Relaxed structures: FrIBrCl

In FrIBrCl, one I atom in 8 was replaced by Se or Te. All runs used one cell of 32 atoms, in which the atoms and the lattice relaxed.

FrIBrCl (R3m), relaxed in r2SCAN:
{"group": "R3m", "cell": {"a": 6.579, "c": 12.788}, "sites": [["Br", "3a", 0, 0, 0.6998], ["Cl", "3a", 0, 0, 0.2868], ["Fr", "3a", 0, 0, 0.998], ["I", "3a", 0, 0, 0.4889]]}

FrIBrCl (R3m), relaxed in PBEsol:
{"group": "R3m", "cell": {"a": 6.422, "c": 12.625}, "sites": [["Br", "3a", 0, 0, 0.7008], ["Cl", "3a", 0, 0, 0.2855], ["Fr", "3a", 0, 0, 0.9986], ["I", "3a", 0, 0, 0.4885]]}

Se substituting for I in FrIBrCl (R3m), 1 in 8, spin-polarized, relaxed in r2SCAN:
{"group": "R3m", "cell": {"a": 13.139, "c": 25.4}, "sites": [["Br", "3a", 0, 0, 0.3432], ["Br", "3a", 0, 0, 0.8506], ["Br", "9b", 0.0001, 0.5, 0.3507], ["Br", "9b", 0.1667, 0.3334, 0.1841], ["Cl", "3a", 0, 0, 0.1471], ["Cl", "3a", 0, 0, 0.6427], ["Cl", "9b", 0.0002, 0.5001, 0.143], ["Cl", "9b", 0.0014, 0.5007, 0.6431], ["Fr", "3a", 0, 0, 0.0004], ["Fr", "3a", 0, 0, 0.4968], ["Fr", "9b", 0.1667, 0.3334, 0.332], ["Fr", "9b", 0.1672, 0.3343, 0.8332], ["I", "3a", 0, 0, 0.7445], ["I", "9b", 0.0001, 0.5, 0.2447], ["I", "9b", 0.1668, 0.3335, 0.0781], ["Se", "3a", 0, 0, 0.2426]]}

Se substituting for I in FrIBrCl (R3m), 1 in 8, spin-polarized, relaxed in PBEsol:
{"group": "R3m", "cell": {"a": 12.83, "c": 25.038}, "sites": [["Br", "3a", 0, 0, 0.344], ["Br", "3a", 0, 0, 0.851], ["Br", "9b", 0.0001, 0.5001, 0.3514], ["Br", "9b", 0.1667, 0.3335, 0.1849], ["Cl", "3a", 0, 0, 0.1465], ["Cl", "3a", 0, 0, 0.6422], ["Cl", "9b", 0.0002, 0.5001, 0.1422], ["Cl", "9b", 0.002, 0.501, 0.6424], ["Fr", "3a", 0, 0, 0.0005], ["Fr", "3a", 0, 0, 0.4972], ["Fr", "9b", 0.0003, 0.5001, 0.9987], ["Fr", "9b", 0.1672, 0.3343, 0.8332], ["I", "3a", 0, 0, 0.7443], ["I", "9b", 0.0001, 0.5001, 0.2445], ["I", "9b", 0.1667, 0.3333, 0.0779], ["Se", "3a", 0, 0, 0.2427]]}

Te substituting for I in FrIBrCl (R3m), 1 in 8, spin-polarized, relaxed in r2SCAN:
{"group": "R3m", "cell": {"a": 13.151, "c": 25.533}, "sites": [["Br", "3a", 0, 0, 0.3503], ["Br", "3a", 0, 0, 0.85], ["Br", "9b", 0.0001, 0.5, 0.35], ["Br", "9b", 0.0012, 0.5006, 0.8501], ["Cl", "3a", 0, 0, 0.1425], ["Cl", "3a", 0, 0, 0.6432], ["Cl", "9b", 0.0001, 0.5001, 0.1433], ["Cl", "9b", 0.0004, 0.5002, 0.6434], ["Fr", "3a", 0, 0, 0.4988], ["Fr", "3a", 0, 0, 0.9992], ["Fr", "9b", 0.0001, 0.5, 0.9992], ["Fr", "9b", 0.0006, 0.5003, 0.499], ["I", "3a", 0, 0, 0.7445], ["I", "9b", 0.0001, 0.5001, 0.2445], ["I", "9b", 0.0003, 0.5002, 0.7445], ["Te", "3a", 0, 0, 0.2436]]}

Te substituting for I in FrIBrCl (R3m), 1 in 8, spin-polarized, relaxed in PBEsol:
{"group": "R3m", "cell": {"a": 12.836, "c": 25.172}, "sites": [["Br", "3a", 0, 0, 0.3508], ["Br", "3a", 0, 0, 0.8507], ["Br", "9b", 0.0001, 0.5, 0.3509], ["Br", "9b", 0.0021, 0.501, 0.851], ["Cl", "3a", 0, 0, 0.1416], ["Cl", "3a", 0, 0, 0.6425], ["Cl", "9b", 0.0001, 0.5, 0.6426], ["Cl", "9b", 0.0002, 0.5001, 0.1425], ["Fr", "3a", 0, 0, 0.4989], ["Fr", "3a", 0, 0, 0.9992], ["Fr", "9b", 0.0003, 0.5001, 0.9992], ["Fr", "9b", 0.0003, 0.5002, 0.4992], ["I", "3a", 0, 0, 0.7443], ["I", "9b", 0.0002, 0.5001, 0.2444], ["I", "9b", 0.0003, 0.5002, 0.7444], ["Te", "3a", 0, 0, 0.2435]]}
